Relaxed surfaces of Y3AlO6 (R-3)

Miller indices refer to the conventional cell with roughly a = 9.3 Å, c = 10.5 Å. A slab's termination, or an adsorbate's site, needn't be the most stable one. Unless it was free, the lattice is the bulk crystal's, which may come from another functional.

A (21-34) slab (18 Al, 108 O and 54 Y atoms), relaxed in r2SCAN with the first 60 atoms held:
180
Lattice="6.3968 0 0 0.5687 20.4885 0 0 0 32.1033" pbc="T T F"
Y 4.084 5.441 13.623
Y 6.156 8.861 13.739
O 3.985 12.43 13.662
O 0.476 2.06 13.793
O 5.376 14.748 13.751
O 1.972 4.576 13.899
O 2.077 8.964 13.951
Y 3.138 14.519 13.967
O 5.721 19.121 13.963
Al 2.345 2.642 14.061
Al 5.828 12.887 14.061
O 2.719 0.708 14.222
O 5.935 6.652 14.158
Y 2.121 11.254 14.154
O 3.182 16.809 14.171
O 4.215 3.224 14.328
O 6.281 11.025 14.371
Y 5.5 16.912 14.382
O 1.275 13.344 14.459
Y 1.175 20.332 14.498
Y 4.368 19.858 15.614
Y 5.871 2.789 15.73
O 3.7 6.357 15.653
O 5.091 8.676 15.742
O 0.76 16.476 15.784
O 1.793 2.892 15.942
O 2.256 18.993 15.89
Y 2.854 8.447 15.958
O 5.436 13.049 15.954
O 5.651 0.579 16.149
Y 1.837 5.181 16.145
Al 5.544 6.814 16.052
Al 2.63 17.058 16.052
O 2.898 10.737 16.162
O 3.003 15.124 16.213
O 4.499 17.641 16.319
O 5.996 4.953 16.362
Y 5.216 10.84 16.373
O 0.99 7.271 16.45
Y 0.891 14.259 16.489
O 3.416 0.285 17.644
Y 4.084 13.785 17.605
O 4.807 2.603 17.733
Y 6.156 17.205 17.721
O 0.476 10.404 17.775
Y 2.569 2.375 17.949
O 5.152 6.977 17.945
O 1.972 12.92 17.881
O 2.077 17.308 17.933
Al 5.259 0.742 18.043
Al 2.345 10.986 18.043
O 5.935 14.995 18.14
Y 2.121 19.597 18.136
O 2.613 4.664 18.153
O 2.719 9.052 18.204
O 4.215 11.568 18.31
O 0.706 1.199 18.441
Y 4.932 4.767 18.364
O 6.281 19.369 18.353
Y 0.607 8.187 18.48
O 4.22 10.238 7.796
O 5.567 12.46 7.822
Y 4.378 2.872 7.969
O 2.316 6.9 8.023
Y 3.376 12.393 8.026
O 1.485 20.218 7.951
O 2.343 2.269 8.109
O 5.872 4.515 8.07
Y 0.229 6.481 8.055
O 6.228 16.715 8.093
O 3.513 14.521 8.224
O 6.506 8.786 8.307
Y 2.439 9.112 8.294
Al 5.949 10.712 8.261
O 1.446 11.113 8.37
Y 5.776 14.631 8.423
Al 2.587 0.297 8.484
O 4.387 0.822 8.45
Y 1.547 18.06 8.496
O 3.618 18.997 8.54
Y 6.126 0.404 9.648
Y 4.753 17.561 9.587
O 3.856 4.126 9.745
O 5.294 6.471 9.797
O 1.082 14.163 9.805
O 2.617 16.691 9.907
Y 3.082 6.225 9.976
Al 2.938 14.828 10.023
Al 5.686 4.56 10.057
O 5.771 10.752 10.091
O 1.975 0.687 10.186
O 6.106 2.717 10.213
Y 1.978 2.929 10.172
O 3.143 8.536 10.239
O 3.3 12.726 10.193
O 6.63 18.734 10.188
O 1.128 5.134 10.279
O 4.824 15.266 10.348
Y 5.473 8.593 10.427
Y 1.183 12.015 10.533
Y 4.368 11.52 11.667
O 4.34 18.467 11.668
O 5.138 0.312 11.76
O 0.744 8.122 11.799
Y 6.473 14.935 11.755
O 2.25 10.648 11.931
O 2.399 14.996 11.939
Y 2.895 0.065 12.032
O 5.451 4.694 11.96
Al 2.613 8.735 12.098
Y 2.455 17.313 12.124
Al 6.163 18.93 12.071
O 2.897 2.423 12.194
O 2.98 6.762 12.211
O 6.232 12.715 12.177
Y 5.193 2.46 12.363
O 4.489 9.281 12.36
O 6.609 17.07 12.4
Y 0.87 5.906 12.5
O 1.604 19.371 12.521
Y 3.821 7.722 19.603
O 3.655 14.746 19.582
O 0.202 4.347 19.743
Y 5.895 11.168 19.74
O 5.047 17.046 19.704
O 4.855 0.913 19.926
O 1.71 6.866 19.892
O 1.794 11.206 19.909
Al 2.078 4.893 20.006
Al 5.493 15.187 20.032
Y 2.804 16.804 19.979
O 5.637 8.934 20.143
Y 1.796 13.563 20.072
O 2.441 2.98 20.172
O 2.86 19.12 20.164
O 3.947 5.507 20.305
O 5.949 13.317 20.344
Y 5.184 19.182 20.348
Y 0.323 2.108 20.437
O 0.919 15.65 20.435
Y 3.508 1.613 21.571
Y 5.614 5.035 21.676
O 3.562 8.495 21.824
O 6.832 18.851 21.756
O 1.391 0.903 21.91
O 1.547 5.093 21.864
Y 2.713 10.699 21.931
O 4.981 10.911 21.89
O 2.716 12.942 21.917
O 5.026 15.383 21.915
O 5.316 2.876 22.013
Al 5.402 9.068 22.047
Y 1.609 7.403 22.127
Al 2.321 19.289 22.081
O 2.643 17.426 22.196
O 5.794 7.158 22.306
O 4.178 19.954 22.299
O 0.835 9.503 22.359
Y 4.961 13.224 22.455
Y 0.506 16.556 22.517
Al 2.104 13.331 23.62
O 1.642 15.12 23.563
Y 3.713 16.056 23.607
O 3.245 2.516 23.733
O 6.7 12.806 23.653
Y 5.88 19.486 23.68
Al 5.139 2.917 23.842
Y 2.252 4.517 23.81
O 4.582 4.842 23.796
O 1.746 19.596 23.879
Y 4.462 7.148 24.049
O 5.215 9.113 24.034
O 2.348 11.36 23.994
O 5.428 17.402 24.01
Y 1.315 1.235 24.077
O 2.375 6.729 24.08
Y 0.313 10.756 24.135
O 3.774 13.899 24.152
O 5.52 1.168 24.281
O 0.47 3.39 24.307
